Relaxed point defects in BeHg3Te4 (P-43m)

Each is one defect in a periodic cell, named by the atoms that it adds and removes. Nearby atoms may have rearranged, and its site needn't be the most stable one. Unless it was free, the lattice is the bulk crystal's, which may come from another functional.

One interstitial H atom (Be6HHg18Te24, charge +1), loosely relaxed in r2SCAN+rVV10:
49
Lattice="-6.2953 -6.2953 6.2953 -6.2953 6.2953 6.2953 -6.2953 0 -12.5905" pbc="T T T"
Te -7.757 1.416 -7.77
Hg -9.346 -3.094 -6.467
Hg -9.518 3.087 -6.35
Be -6.302 0.047 -6.311
Te -11.343 -4.683 -5.073
Te -7.725 -1.42 -4.904
Te -11.162 1.396 -4.865
Te -4.872 1.423 -4.864
Hg -12.595 3.176 -3.252
Hg -3.161 -0.089 -3.213
Hg -9.421 -0.015 -3.163
Hg -12.693 -3.036 -3.041
Te -13.982 1.43 -1.505
Te -7.714 1.453 -1.493
Te -11.129 -1.406 -1.416
Te -4.857 -1.428 -1.439
Te -11.196 4.845 -1.445
Be -0.087 0.009 -0.135
Hg -9.473 -3.176 0.026
Be -6.301 0.031 -0.041
Be -12.571 0.054 -0.009
Hg -9.442 3.094 -0.021
Te -14.033 -1.458 1.338
Te -7.729 -1.421 1.375
Te -11.137 1.421 1.444
Te -4.88 1.444 1.407
Te -7.721 4.849 1.372
H -16.675 0.479 2.04
Hg -12.556 -3.106 3.118
Hg -6.294 -3.107 3.093
Hg -9.406 -0.04 3.138
Hg -3.159 -0.014 3.063
Hg -12.53 3.201 3.077
Hg -6.303 3.162 3.119
Hg -15.302 -0.403 3.547
Te -7.774 -4.849 4.74
Te -4.864 -1.41 4.818
Te -7.715 1.434 4.829
Te -11.147 -1.414 4.853
Te -13.915 1.526 4.913
Hg -9.461 -3.194 6.241
Be -12.541 0.031 6.318
Be -6.296 0.008 6.269
Hg -9.455 3.104 6.256
Te -7.736 -1.457 7.667
Te -7.744 4.874 7.651
Te -11.124 1.434 7.756
Hg -9.416 -0.041 9.418
Te -11.163 -1.422 11.125

One interstitial H atom (Be6HHg18Te24, charge -1), relaxed in r2SCAN+rVV10:
49
Lattice="-6.2953 -6.2953 6.2953 -6.2953 6.2953 6.2953 -6.2953 0 -12.5905" pbc="T T T"
Hg -9.426 -0.023 -9.441
Te -7.688 1.448 -7.797
Hg -9.485 -3.161 -6.445
Be -6.342 0.034 -6.273
Hg -9.465 3.057 -6.339
Te -11.109 -4.937 -4.92
Te -13.98 -1.485 -4.88
Te -7.714 -1.487 -4.922
Te -4.826 1.435 -4.91
Te -11.129 1.371 -4.845
Hg -12.355 -3.167 -3.185
Hg -3.171 -0.038 -3.185
Hg -6.256 3.101 -3.155
Hg -12.552 3.156 -3.221
Hg -9.446 -0.262 -3.134
Te -7.743 1.389 -1.491
Te -14.055 1.456 -1.549
Te -11.218 -1.42 -1.384
Te -4.869 -1.384 -1.392
Te -11.223 4.837 -1.387
Hg -9.447 -3.205 -0.258
Hg -9.428 3.106 -0.065
Be -6.321 0.043 0.019
Be -13.366 0.766 0.736
Te -7.752 -1.482 1.35
Te -14.031 -1.533 1.407
Te -4.856 1.439 1.44
Te -7.735 4.844 1.397
Te -11.09 1.449 1.469
H -14.16 1.529 1.521
Hg -6.304 -3.124 3.103
Hg -15.755 -0.218 3.14
Hg -9.426 -0.109 3.123
Hg -12.491 3.171 3.145
Hg -6.305 3.151 3.13
Te -7.729 -4.872 4.804
Te -4.926 -1.384 4.837
Te -13.986 1.36 4.779
Te -7.758 1.426 4.825
Te -11.161 -1.46 4.873
Te -4.873 4.837 4.858
Be -6.315 -6.281 6.265
Hg -9.417 -3.173 6.283
Be -12.598 0.017 6.288
Be -6.333 0.043 6.299
Hg -9.467 3.12 6.271
Te -11.151 1.407 7.735
Te -7.741 4.857 7.682
Hg -9.436 -0.104 9.404
